Relaxed structures from a DFT study of these cases:
- tetrakis(dimethylamido)hafnium adsorbed on a full inhibitor layer of 3-hexyne (bound by hexyne + H* → C6H11*; 2.8 per nm²) on Cu2O(100) with 5.6 bridging OH per nm² (a model of copper's native oxide)
- the reaction O-H* + Hf(NMe2)4 → O-Hf(NMe2)3* + HNMe2 (Hf(NMe2)4 = tetrakis(dimethylamido)hafnium) at a full inhibitor layer of 3-hexyne (bound by hexyne + H* → C6H11*; 2.8 per nm²) on Cu2O(100) with 5.6 bridging OH per nm² (a model of copper's native oxide)
- the reaction Hf(NMe2)4 → Hf(NMe2)3* + NMe2* (Hf(NMe2)4 = tetrakis(dimethylamido)hafnium) at a full inhibitor layer of 3-hexyne (bound by hexyne + H* → C6H11*; 2.8 per nm²) on Cu2O(100) with 5.6 bridging OH per nm² (a model of copper's native oxide)
- the reaction O-[C6H11]* + Hf(NMe2)4 → O-Hf(NMe2)3* + [C6H11]NMe2 (Hf(NMe2)4 = tetrakis(dimethylamido)hafnium) at a full inhibitor layer of 3-hexyne (bound by hexyne + H* → C6H11*; 2.8 per nm²) on Cu2O(100) with 5.6 bridging OH per nm² (a model of copper's native oxide)
- tetrakis(dimethylamido)hafnium adsorbed on a full inhibitor layer of 3-hexyne (bound by hexyne + H* → C6H11*; 2.8 per nm²), less one molecule per cell, on Cu2O(100) with 5.6 bridging OH per nm² (a model of copper's native oxide)
- the reaction O-H* + Hf(NMe2)4 → O-Hf(NMe2)3* + HNMe2 (Hf(NMe2)4 = tetrakis(dimethylamido)hafnium) at a full inhibitor layer of 3-hexyne (bound by hexyne + H* → C6H11*; 2.8 per nm²), less one molecule per cell, on Cu2O(100) with 5.6 bridging OH per nm² (a model of copper's native oxide)
- the reaction Hf(NMe2)4 → Hf(NMe2)3* + NMe2* (Hf(NMe2)4 = tetrakis(dimethylamido)hafnium) at a full inhibitor layer of 3-hexyne (bound by hexyne + H* → C6H11*; 2.8 per nm²), less one molecule per cell, on Cu2O(100) with 5.6 bridging OH per nm² (a model of copper's native oxide)
- the reaction O-[C6H11]* + Hf(NMe2)4 → O-Hf(NMe2)3* + [C6H11]NMe2 (Hf(NMe2)4 = tetrakis(dimethylamido)hafnium) at a full inhibitor layer of 3-hexyne (bound by hexyne + H* → C6H11*; 2.8 per nm²), less one molecule per cell, on Cu2O(100) with 5.6 bridging OH per nm² (a model of copper's native oxide)

They can include metastable forms and reference structures, such as a clean host or a free molecule. Learned potentials proposed many of the starting structures, and made any amorphous part.

A slab (C32Cu64H80HfN4O40), relaxed in r2SCAN+rVV10 with the first 56 atoms held:
221
Lattice="11.9648 0 0 0 11.9648 0 0 0 32.5" pbc="T T F"
H 2.984 0.804 6.008
H 8.967 0.816 6.012
H 5.975 3.802 6.002
H 11.955 3.81 6.005
H 2.991 6.791 6.003
H 8.97 6.787 6
H 5.982 9.79 6.003
H 11.963 9.783 6.015
O 5.976 2.989 6.521
O 11.957 2.994 6.521
O 2.989 5.976 6.522
O 8.971 5.975 6.521
O 5.98 8.975 6.521
O 11.962 8.967 6.53
O 2.984 11.954 6.526
O 8.966 11.963 6.525
Cu 1.565 0.014 7.71
Cu 4.402 0.014 7.711
Cu 7.549 0.019 7.711
Cu 10.384 0.017 7.71
Cu 1.411 3.013 7.706
Cu 4.558 3.011 7.706
Cu 7.394 3.013 7.707
Cu 10.54 3.014 7.707
Cu 1.57 6.001 7.707
Cu 4.406 5.999 7.708
Cu 7.552 5.999 7.706
Cu 10.388 6.001 7.708
Cu 1.416 8.988 7.714
Cu 4.563 8.997 7.707
Cu 7.397 8.995 7.708
Cu 10.542 8.988 7.713
O 5.975 0.001 8.656
O 2.984 2.989 8.651
O 8.967 2.991 8.653
O 5.98 5.982 8.652
O 11.962 5.983 8.652
O 2.992 8.972 8.655
O 8.968 8.971 8.656
O 11.957 11.963 8.655
Cu 2.983 1.487 9.713
Cu 5.978 1.505 9.71
Cu 8.969 1.488 9.714
Cu 11.959 1.503 9.708
Cu 2.985 4.491 9.708
Cu 5.98 4.481 9.716
Cu 8.97 4.493 9.71
Cu 11.96 4.482 9.714
Cu 2.989 7.469 9.715
Cu 5.978 7.486 9.708
Cu 8.969 7.469 9.718
Cu 11.961 7.485 9.71
Cu 2.986 10.476 9.71
Cu 5.977 10.463 9.717
Cu 8.969 10.476 9.71
Cu 11.958 10.46 9.715
O 5.999 2.996 10.78
O 11.926 2.991 10.76
O 2.819 5.981 10.792
O 9.108 5.977 10.803
O 0.019 8.959 10.809
O 5.944 8.967 10.788
O 2.891 11.963 10.801
O 9.085 11.963 10.777
Cu 7.471 0.064 11.659
Cu 4.422 0.087 11.797
Cu 7.515 2.925 11.837
Cu 4.497 2.969 11.846
Cu 7.544 5.944 11.774
Cu 4.373 5.958 11.768
Cu 7.512 8.997 11.779
Cu 10.445 2.86 11.854
Cu 1.399 3.042 11.913
Cu 10.481 8.948 11.885
Cu 4.425 9.019 11.855
Cu 1.437 11.868 11.915
Cu 10.575 11.861 11.856
Cu 1.415 5.925 11.994
Cu 10.529 5.928 11.995
Cu 1.466 9.024 11.956
O 5.982 0.217 12.726
O 5.95 5.891 12.699
O 8.975 2.906 12.944
O 2.973 3.051 12.867
O 8.96 9.028 12.924
O 2.972 9.115 13.011
O 0.008 11.795 13.053
O 0.003 5.801 13.167
Cu 0.011 1.693 13.505
Cu 6.033 7.499 13.576
Cu 6.136 10.533 13.552
Cu 8.83 10.759 13.622
Cu 11.554 4.006 13.746
Cu 6.036 4.389 13.749
Cu 6.273 1.709 13.785
Cu 8.908 4.545 13.805
Cu 3.127 4.604 13.826
Cu 11.627 7.444 13.93
Cu 3.111 7.524 13.913
Cu 8.789 7.459 13.894
Cu 2.523 1.659 13.958
Cu 11.586 10.297 14.018
Cu 3.69 10.407 14.171
O 8.521 0.468 14.376
Cu 9.801 2.18 14.502
O 6.254 9.008 14.615
H 4.613 0.612 15.02
O 6.154 3.071 15.037
O 3.141 6.026 15.005
O 8.704 5.957 15.002
O 11.216 8.846 15.094
O 2.086 0.416 15.219
H 8.224 0.28 15.274
H 5.594 9.03 15.32
H 6.937 3.307 15.567
C 4.33 11.674 15.58
H 11.088 6.009 15.817
C 2.941 11.608 15.824
H 6.44 7.036 15.879
H 11.577 0.21 16.003
H 0.45 1.77 16.034
H 1.773 3.893 15.984
H 4.35 3.991 16.147
H 6.29 10.975 16.132
C 8.06 5.726 16.185
H 1.145 7.454 16.158
H 8.509 8.485 16.156
N 10.347 1.946 16.283
C 3.577 5.954 16.3
C 11.442 8.738 16.446
C 11.583 1.21 16.464
H 9.006 3.896 16.503
H 3.681 8.01 16.454
H 1.316 10.474 16.543
C 5.36 11.29 16.62
C 7.18 6.829 16.658
C 3.684 4.553 16.816
C 11.429 6.262 16.827
C 0.289 7.549 16.841
H 9.23 0.201 16.862
H 8.325 1.742 16.856
C 2.338 3.834 16.922
C 8.244 4.582 16.87
H 10.259 10.382 16.889
C 2.325 10.724 16.875
C 9.3 1.286 17.044
H 6.007 1.364 16.95
C 3.837 7.073 16.992
C 7.941 8.104 17.009
H 2.879 9.788 16.966
H 2.482 2.776 17.154
H 0.035 5.417 17.209
H 5.02 10.428 17.208
H 7.252 8.893 17.319
C 10.882 9.595 17.305
H 10.532 6.359 17.442
C 5.675 0.507 17.542
H 11.78 1.066 17.538
H 6.622 6.483 17.525
H 10.838 3.13 17.59
H 1.715 4.274 17.704
H 4.165 4.56 17.796
H 0.701 7.704 17.84
H 8.647 7.924 17.821
H 4.792 0.826 18.098
H 9.514 1.398 18.116
H 6.493 4.46 18.106
H 1.871 0.461 18.172
C 7.569 4.266 18.18
C 2.257 11.407 18.244
H 6.461 0.255 18.26
H 7.658 3.193 18.37
C 4.251 7.171 18.427
O 11.067 3.429 18.502
H 4.993 7.972 18.532
H 4.758 6.255 18.745
H 3.239 11.448 18.718
C 10.972 9.499 18.802
H 1.592 10.85 18.905
H 2.563 8.363 19.112
H 0.03 9.256 19.112
H 10.36 8.662 19.167
H 9.485 11.014 19.249
H 11.138 11.626 19.234
H 8.022 6.097 19.274
C 8.136 5.017 19.388
H 2.368 6.624 19.357
C 3.089 7.445 19.385
H 9.2 4.803 19.492
C 10.518 10.77 19.511
H 3.386 2.113 19.598
H 11.072 6.26 19.617
H 2.737 3.748 19.816
H 8.906 1.934 20.09
C 2.83 2.766 20.29
Hf 11.782 3.305 20.275
H 7.632 4.718 20.31
H 0.375 7.205 20.41
H 3.443 7.555 20.413
N 1.529 2.228 20.629
C 11.604 6.401 20.56
H 10.567 10.655 20.596
H 2.216 0.233 20.83
N 0.279 5.172 20.977
C 9.094 1.886 21.164
H 3.458 2.893 21.187
H 10.878 6.766 21.305
C 1.648 0.997 21.381
H 9.01 0.834 21.476
N 10.393 2.434 21.477
H 0.662 0.585 21.602
H 8.288 2.441 21.669
H 1.856 6.131 22.007
C 1.074 5.374 22.171
H 2.175 1.156 22.336
H 1.572 4.446 22.467
C 10.641 2.442 22.905
H 0.465 5.718 23.021
H 11.627 2.863 23.13
H 10.619 1.425 23.325
H 9.894 3.04 23.448

A slab (C24Cu64H56O40), relaxed in r2SCAN+rVV10 with the first 56 atoms held:
184
Lattice="11.9648 0 0 0 11.9648 0 0 0 27.5" pbc="T T F"
H 2.984 0.804 6.008
H 8.967 0.816 6.012
H 5.975 3.802 6.002
H 11.955 3.81 6.005
H 2.991 6.791 6.003
H 8.97 6.787 6
H 5.982 9.79 6.003
H 11.963 9.783 6.015
O 5.976 2.989 6.521
O 11.957 2.994 6.521
O 2.989 5.976 6.522
O 8.971 5.975 6.521
O 5.98 8.975 6.521
O 11.962 8.967 6.53
O 2.984 11.954 6.526
O 8.966 11.963 6.525
Cu 1.565 0.014 7.71
Cu 4.402 0.014 7.711
Cu 7.549 0.019 7.711
Cu 10.384 0.017 7.71
Cu 1.411 3.013 7.706
Cu 4.558 3.011 7.706
Cu 7.394 3.013 7.707
Cu 10.54 3.014 7.707
Cu 1.57 6.001 7.706
Cu 4.406 5.999 7.708
Cu 7.552 5.999 7.706
Cu 10.388 6.001 7.708
Cu 1.416 8.988 7.714
Cu 4.563 8.997 7.706
Cu 7.397 8.995 7.708
Cu 10.542 8.988 7.713
O 5.975 0.001 8.656
O 2.984 2.989 8.651
O 8.967 2.991 8.653
O 5.98 5.982 8.652
O 11.962 5.983 8.652
O 2.992 8.972 8.655
O 8.968 8.971 8.656
O 11.957 11.963 8.655
Cu 2.983 1.487 9.713
Cu 5.978 1.505 9.71
Cu 8.969 1.488 9.714
Cu 11.959 1.503 9.708
Cu 2.985 4.491 9.708
Cu 5.98 4.481 9.716
Cu 8.97 4.493 9.71
Cu 11.96 4.482 9.714
Cu 2.989 7.469 9.715
Cu 5.978 7.486 9.708
Cu 8.969 7.469 9.718
Cu 11.961 7.485 9.71
Cu 2.986 10.476 9.71
Cu 5.977 10.463 9.717
Cu 8.969 10.476 9.71
Cu 11.958 10.46 9.715
O 0.123 2.99 10.779
O 5.822 2.994 10.781
O 2.948 5.978 10.774
O 9.013 5.979 10.783
O 0.111 8.966 10.807
O 5.939 8.972 10.802
O 2.94 11.961 10.805
O 8.949 11.959 10.777
Cu 7.383 2.988 11.745
Cu 7.421 0.046 11.802
Cu 10.531 2.954 11.756
Cu 4.439 6.026 11.84
Cu 7.491 5.969 11.806
Cu 7.508 8.966 11.79
Cu 10.445 11.896 11.839
Cu 4.428 0.046 11.871
Cu 1.548 3.036 11.948
Cu 1.502 5.927 11.909
Cu 10.494 5.945 11.871
Cu 10.57 8.921 11.87
Cu 4.475 8.999 11.942
Cu 1.446 11.931 11.872
Cu 4.399 2.982 11.954
Cu 1.547 9.015 11.976
O 8.949 2.925 12.688
O 5.973 6.039 12.839
O 5.939 0.148 12.895
O 9.018 8.898 12.861
O 11.918 11.838 12.93
O 0.006 5.907 12.96
O 2.979 3.044 13.118
O 3.02 8.998 13.09
Cu 8.882 1.411 13.73
Cu 8.967 4.491 13.654
Cu 2.932 7.191 13.658
Cu 6.238 7.633 13.726
Cu 6.167 10.473 13.722
Cu 11.631 1.453 13.848
Cu 6.144 1.723 13.844
Cu 5.99 4.466 13.794
Cu 3.154 4.813 13.777
Cu 8.922 10.506 13.762
Cu 11.659 4.329 13.881
Cu 8.922 7.377 13.897
Cu 11.907 7.453 13.94
Cu 11.812 10.3 13.933
Cu 2.357 1.534 13.969
Cu 3.636 10.328 14.252
O 8.846 5.841 14.932
O 6.496 9.057 14.896
O 8.85 11.963 14.92
O 11.218 2.864 14.955
H 4.333 0.592 15.078
O 6.043 3.114 15.061
O 11.943 8.874 15.125
O 1.809 0.254 15.202
C 3.042 6.032 15.402
H 2.306 6.87 15.447
H 4.978 6.976 15.367
H 8.017 11.945 15.407
H 6.868 3.293 15.551
H 5.811 9.073 15.577
H 11.849 2.982 15.683
C 4.076 11.657 15.657
O 1.094 4.714 15.768
H 9.1 3.604 15.926
C 2.683 11.544 15.885
C 2.317 4.869 15.95
H 10.083 10.407 16.033
C 4.346 6.432 16.084
C 8.397 5.522 16.181
H 3.902 3.461 16.297
H 4.932 5.545 16.341
H 6.974 7.061 16.322
H 6.095 11.335 16.26
H 11.013 6.042 16.442
C 11.371 8.807 16.377
H 1.564 9.861 16.48
C 8.537 4.25 16.605
H 1.775 2.169 16.673
H 8.588 7.518 16.733
C 10.409 9.656 16.75
C 5.103 11.339 16.725
C 3.063 3.902 16.852
C 7.849 6.721 16.888
H 1.04 7.572 16.893
H 3.552 8.217 16.992
C 2.104 10.674 16.97
H 7.682 1.669 17.074
H 4.969 10.33 17.13
C 4.105 7.323 17.296
C 0.041 7.783 17.281
H 7.737 9.613 17.322
H 0.335 11.88 17.298
C 2.167 2.834 17.445
C 11.23 6.475 17.419
H 5.197 1.403 17.474
H 9.375 1.831 17.525
H 2.908 10.228 17.558
H 8.317 11.247 17.637
H 3.532 4.487 17.653
C 8.357 2.09 17.826
H 5.04 7.642 17.761
C 5.086 0.388 17.867
C 8.182 3.604 17.92
H 10.288 6.634 17.941
C 1.138 11.428 17.882
H 1.318 3.276 17.97
H 11.81 5.739 17.978
C 8.327 10.221 18.013
H 3.505 6.818 18.058
C 9.763 9.709 18.102
H 2.73 2.225 18.151
H 7.152 3.824 18.218
H 0.182 8.231 18.27
H 1.646 0.25 18.441
H 4.139 0.34 18.409
C 7.509 6.602 18.365
H 6.667 5.932 18.542
H 5.896 0.205 18.575
H 9.777 8.725 18.58
H 0.691 10.736 18.596
H 8.819 3.979 18.729
H 8.141 1.602 18.778
H 7.237 7.585 18.757
H 10.327 10.377 18.77
H 8.354 6.238 18.949
H 7.836 10.22 18.989

A slab (C32Cu64H80HfN4O40), relaxed in r2SCAN+rVV10 with the first 56 atoms held:
221
Lattice="11.9648 0 0 0 11.9648 0 0 0 32.5" pbc="T T F"
H 2.984 0.804 6.008
H 8.967 0.816 6.012
H 5.975 3.802 6.002
H 11.955 3.81 6.005
H 2.991 6.791 6.003
H 8.97 6.787 6
H 5.982 9.79 6.003
H 11.963 9.783 6.015
O 5.976 2.989 6.521
O 11.957 2.994 6.521
O 2.989 5.976 6.522
O 8.971 5.975 6.521
O 5.98 8.975 6.521
O 11.962 8.967 6.53
O 2.984 11.954 6.526
O 8.966 11.963 6.525
Cu 1.565 0.014 7.71
Cu 4.402 0.014 7.711
Cu 7.549 0.019 7.711
Cu 10.384 0.017 7.71
Cu 1.411 3.013 7.706
Cu 4.558 3.011 7.706
Cu 7.394 3.013 7.707
Cu 10.54 3.014 7.707
Cu 1.57 6.001 7.707
Cu 4.406 5.999 7.708
Cu 7.552 5.999 7.706
Cu 10.388 6.001 7.708
Cu 1.416 8.988 7.714
Cu 4.563 8.997 7.707
Cu 7.397 8.995 7.708
Cu 10.542 8.988 7.713
O 5.975 0.001 8.656
O 2.984 2.989 8.651
O 8.967 2.991 8.653
O 5.98 5.982 8.652
O 11.962 5.983 8.652
O 2.992 8.972 8.655
O 8.968 8.971 8.656
O 11.957 11.963 8.655
Cu 2.983 1.487 9.713
Cu 5.978 1.505 9.71
Cu 8.969 1.488 9.714
Cu 11.959 1.503 9.708
Cu 2.985 4.491 9.708
Cu 5.98 4.481 9.716
Cu 8.97 4.493 9.71
Cu 11.96 4.482 9.714
Cu 2.989 7.469 9.715
Cu 5.978 7.486 9.708
Cu 8.969 7.469 9.718
Cu 11.961 7.485 9.71
Cu 2.986 10.476 9.71
Cu 5.977 10.463 9.717
Cu 8.969 10.476 9.71
Cu 11.958 10.46 9.715
O 0.112 2.992 10.79
O 5.741 2.988 10.798
O 2.96 5.977 10.785
O 8.988 5.98 10.805
O 0.183 8.977 10.794
O 5.967 8.97 10.803
O 2.893 11.958 10.778
O 9.028 11.96 10.76
Cu 7.451 0.013 11.695
Cu 7.368 3.059 11.675
Cu 10.498 3.083 11.731
Cu 7.583 8.877 11.722
Cu 1.42 0.14 11.842
Cu 10.516 0.087 11.826
Cu 7.465 5.939 11.849
Cu 1.453 5.963 11.819
Cu 4.474 5.953 11.801
Cu 10.623 8.907 11.818
Cu 4.401 11.954 11.789
Cu 10.475 5.969 11.902
Cu 4.505 8.759 11.936
Cu 1.504 3.165 12.001
Cu 1.604 8.812 11.978
Cu 4.355 3.127 12.063
O 5.942 0.009 12.742
O 8.92 3.174 12.672
O 9.087 8.777 12.814
O 5.926 5.92 12.9
O 11.95 0.231 12.959
O 0.031 5.965 12.957
O 3.058 8.611 13.099
O 2.895 3.306 13.219
Cu 8.929 1.527 13.531
Cu 6.29 10.33 13.543
Cu 6.257 1.599 13.619
Cu 9.01 10.462 13.599
Cu 6.337 7.505 13.715
Cu 2.56 1.579 13.826
Cu 6.261 4.346 13.776
Cu 11.866 7.615 13.778
Cu 11.775 10.575 13.798
Cu 11.549 1.791 13.877
Cu 11.614 4.449 13.936
Cu 8.948 4.588 13.896
Cu 8.995 7.312 13.978
Cu 3.802 10.058 14.07
Cu 3.135 7.439 14.578
O 8.847 0.044 14.656
O 6.909 8.972 14.691
H 4.618 0.4 14.768
Cu 2.041 3.813 14.847
O 2.101 0.14 14.891
O 6.585 2.904 14.896
O 11.817 9.095 14.915
O 10.852 3.124 14.988
H 7.981 0.018 15.085
H 7.534 2.916 15.092
O 8.878 5.902 15.244
C 4.343 11.492 15.372
H 6.438 9.017 15.529
H 0.801 6.696 15.605
C 2.949 11.398 15.577
H 4.923 5.241 15.67
H 11.189 3.067 15.91
H 3.794 3.165 15.916
H 10.231 10.852 15.888
H 11.085 6.259 16.01
H 6.282 10.84 16.044
H 11.217 0.747 16.087
H 4.678 8.785 16.081
H 5.578 7.291 16.183
C 11.305 9.097 16.176
H 0.909 1.203 16.445
C 0.057 6.657 16.409
H 1.261 10.461 16.381
C 8.494 5.836 16.549
C 3.429 7.086 16.48
H 2.714 9.501 16.532
C 5.334 11.187 16.469
H 5.366 2.916 16.621
H 8.536 3.759 16.612
O 1.616 4 16.619
C 10.508 10.085 16.605
C 2.319 10.512 16.628
C 4.441 3.455 16.746
C 4.749 4.945 16.709
H 9.138 7.824 16.698
C 4.784 7.867 16.664
H 6.225 1.161 16.794
H 7.43 7.646 16.753
C 11.904 0.998 16.911
H 2.657 7.663 16.991
H 0.459 5.919 17.1
C 11.829 8.011 17.062
H 4.963 10.382 17.093
C 8.293 4.657 17.177
H 5.699 5.128 17.228
C 8.35 7.21 17.151
C 5.627 0.431 17.343
C 3.728 5.888 17.254
H 0.047 0.1 17.53
H 9.394 1.782 17.453
H 0.826 8.371 17.452
H 7.908 10.046 17.48
H 8.471 11.709 17.457
H 4.699 0.915 17.64
N 11.439 2.146 17.66
H 3.94 3.139 17.659
H 11.173 7.914 17.928
C 10 10.282 17.994
C 8.553 10.763 17.993
C 5.185 8.219 18.098
H 6.108 8.801 18.116
C 2.48 10.984 18.072
H 2.245 0.079 18.179
H 6.177 0.152 18.245
C 10.143 1.973 18.237
H 6.269 2.943 18.275
Hf 1.085 3.225 18.268
H 10.81 5.387 18.466
N 3.365 5.798 18.523
H 1.539 6.842 18.53
H 3.491 10.836 18.451
H 10.605 11.033 18.518
C 7.795 4.458 18.592
H 4.417 8.823 18.583
H 10.101 9.373 18.588
H 7.814 2.266 18.716
H 5.362 7.333 18.711
C 8.397 7.386 18.666
H 1.796 10.421 18.715
H 9.854 2.876 18.773
H 7.047 5.215 18.832
H 10.09 1.125 18.942
C 7.149 3.107 18.89
H 8.376 8.446 18.908
H 8.17 10.915 19.006
H 4.862 4.41 19.069
C 2.419 6.724 19.147
H 9.307 6.966 19.091
H 7.555 6.941 19.185
H 8.598 4.618 19.32
H 2.885 7.694 19.321
H 4.337 2.167 19.383
N 2.239 2.039 19.538
C 4.033 4.95 19.505
C 11.203 5.439 19.484
N 0.3 4.49 19.703
H 11.523 6.479 19.679
H 6.839 3.066 19.938
H 3.324 4.246 19.945
H 3.745 0.622 19.989
C 3.565 1.707 19.996
H 0.239 1.599 20.114
H 2.115 6.294 20.095
H 10.364 5.246 20.171
H 1.356 0.238 20.257
H 4.413 5.6 20.299
C 1.271 1.328 20.37
H 3.721 2.041 21.038
C 0.617 4.451 21.116
H 1.474 3.807 21.315
H 1.41 1.56 21.437
H 0.852 5.457 21.506
H 11.733 4.086 21.715

A slab (C24Cu64H63HfN3O40), relaxed in r2SCAN+rVV10 with the first 56 atoms held:
195
Lattice="11.9648 0 0 0 11.9648 0 0 0 32.5" pbc="T T F"
H 2.984 0.804 6.008
H 8.967 0.816 6.012
H 5.975 3.802 6.002
H 11.955 3.81 6.005
H 2.991 6.791 6.003
H 8.97 6.787 6
H 5.982 9.79 6.003
H 11.963 9.783 6.015
O 5.976 2.989 6.521
O 11.957 2.994 6.521
O 2.989 5.976 6.522
O 8.971 5.975 6.521
O 5.98 8.975 6.521
O 11.962 8.967 6.53
O 2.984 11.954 6.526
O 8.966 11.963 6.525
Cu 1.565 0.014 7.71
Cu 4.402 0.014 7.711
Cu 7.549 0.019 7.711
Cu 10.384 0.017 7.71
Cu 1.411 3.013 7.706
Cu 4.558 3.011 7.706
Cu 7.394 3.013 7.707
Cu 10.54 3.014 7.707
Cu 1.57 6.001 7.707
Cu 4.406 5.999 7.708
Cu 7.552 5.999 7.706
Cu 10.388 6.001 7.708
Cu 1.416 8.988 7.714
Cu 4.563 8.997 7.707
Cu 7.397 8.995 7.708
Cu 10.542 8.988 7.713
O 5.975 0.001 8.656
O 2.984 2.989 8.651
O 8.967 2.991 8.653
O 5.98 5.982 8.652
O 11.962 5.983 8.652
O 2.992 8.972 8.655
O 8.968 8.971 8.656
O 11.957 11.963 8.655
Cu 2.983 1.487 9.713
Cu 5.978 1.505 9.71
Cu 8.969 1.488 9.714
Cu 11.959 1.503 9.708
Cu 2.985 4.491 9.708
Cu 5.98 4.481 9.716
Cu 8.97 4.493 9.71
Cu 11.96 4.482 9.714
Cu 2.989 7.469 9.715
Cu 5.978 7.486 9.708
Cu 8.969 7.469 9.718
Cu 11.961 7.485 9.71
Cu 2.986 10.476 9.71
Cu 5.977 10.463 9.717
Cu 8.969 10.476 9.71
Cu 11.958 10.46 9.715
O 0.171 2.994 10.775
O 5.841 2.991 10.786
O 2.978 5.976 10.788
O 8.941 5.98 10.792
O 0.074 8.973 10.8
O 5.954 8.968 10.798
O 2.96 11.957 10.802
O 8.928 11.96 10.773
Cu 7.408 2.996 11.745
Cu 10.578 3.004 11.737
Cu 1.439 0.045 11.828
Cu 7.409 0.009 11.804
Cu 10.427 0.034 11.823
Cu 10.453 6.001 11.835
Cu 7.492 8.959 11.821
Cu 7.437 5.944 11.853
Cu 1.501 5.985 11.872
Cu 4.438 5.952 11.89
Cu 4.479 8.916 11.909
Cu 10.527 8.994 11.855
Cu 4.439 11.954 11.883
Cu 1.59 3.003 11.957
Cu 4.445 2.954 11.99
Cu 1.518 8.977 11.955
O 9 3.002 12.662
O 5.945 0.029 12.918
O 11.909 0.109 12.889
O 5.939 5.915 12.931
O 11.952 6.037 12.896
O 8.998 8.968 12.887
O 3.013 8.902 13.035
O 3.013 2.938 13.145
Cu 8.923 1.492 13.697
Cu 9.008 4.527 13.676
Cu 6.211 1.621 13.82
Cu 11.817 4.446 13.812
Cu 6.19 7.483 13.841
Cu 11.81 7.652 13.788
Cu 6.222 10.348 13.753
Cu 8.919 10.578 13.788
Cu 2.441 1.366 13.945
Cu 11.793 1.666 13.883
Cu 6.095 4.347 13.875
Cu 8.959 7.428 13.893
Cu 11.791 10.523 13.859
Cu 2.905 4.565 14.01
Cu 2.96 7.34 14.01
Cu 3.748 10.184 14.187
O 8.83 0.106 14.904
O 8.933 5.889 14.931
H 4.406 0.476 15.045
O 11.625 3.088 15.047
O 6.504 8.921 14.953
O 11.79 9.064 15.004
O 6.255 2.964 15.096
O 1.902 11.926 15.064
O 2.858 5.964 15.207
H 7.975 0.123 15.353
H 7.13 3.074 15.5
H 5.816 8.968 15.63
C 4.189 11.522 15.607
H 0.371 3.206 15.709
H 10.979 6.308 15.83
H 0.738 6.616 15.775
C 2.805 11.276 15.755
H 9.349 3.672 15.951
H 10.401 10.97 16.007
H 5.278 6.073 16.148
H 1.543 9.677 16.233
H 6.198 11.144 16.235
C 8.766 5.625 16.261
C 11.244 9.085 16.26
C 11.832 6.6 16.441
H 3.108 2.514 16.538
H 1.589 1.606 16.641
H 9.107 7.646 16.637
C 8.953 4.365 16.698
H 7.444 7.217 16.7
C 10.549 10.144 16.697
C 5.207 11.254 16.691
H 6.377 4.873 16.828
C 2.271 10.292 16.759
C 8.432 6.87 17.023
Hf 2.531 5.34 17.068
C 5.532 5.528 17.065
C 11.656 7.939 17.135
H 3.072 9.632 17.093
H 5.409 1.38 17.19
C 2.217 2.345 17.151
H 11.934 5.797 17.181
H 5.011 10.305 17.204
H 7.688 1.987 17.343
H 9.437 1.798 17.43
N 1.489 3.586 17.383
N 4.4 4.781 17.55
H 7.95 9.731 17.493
H 8.223 11.472 17.479
H 0.652 8.191 17.595
H 0.83 11.656 17.632
C 5.254 0.429 17.706
H 11.632 2.583 17.769
H 5.876 6.258 17.813
C 8.573 2.241 17.934
H 10.944 7.84 17.952
C 8.451 10.55 18.016
C 1.604 10.963 17.961
H 2.546 1.896 18.1
C 8.725 3.756 18.054
H 4.126 7.649 18.115
C 9.964 10.329 18.06
C 0.338 3.324 18.227
H 4.315 0.502 18.256
H 6.063 0.291 18.426
H 11.713 4.227 18.393
H 5.487 3.254 18.519
H 7.83 4.164 18.529
C 8.527 6.825 18.541
H 10.425 11.204 18.539
N 2.289 6.724 18.574
H 1.129 10.212 18.596
H 2.329 11.508 18.568
C 4.729 4.021 18.734
H 9.553 3.97 18.741
H 10.194 9.482 18.71
H 8.463 1.767 18.912
H 9.485 6.416 18.869
C 3.404 7.575 18.934
H 8.435 7.835 18.945
H 7.741 6.22 18.992
H 8.029 10.638 19.021
H 3.846 3.513 19.131
H 0.638 2.931 19.211
H 3.069 8.598 19.167
H 0.444 6.086 19.372
H 5.132 4.665 19.533
C 1.305 6.706 19.634
H 3.947 7.203 19.818
H 0.924 7.715 19.857
H 1.723 6.306 20.572
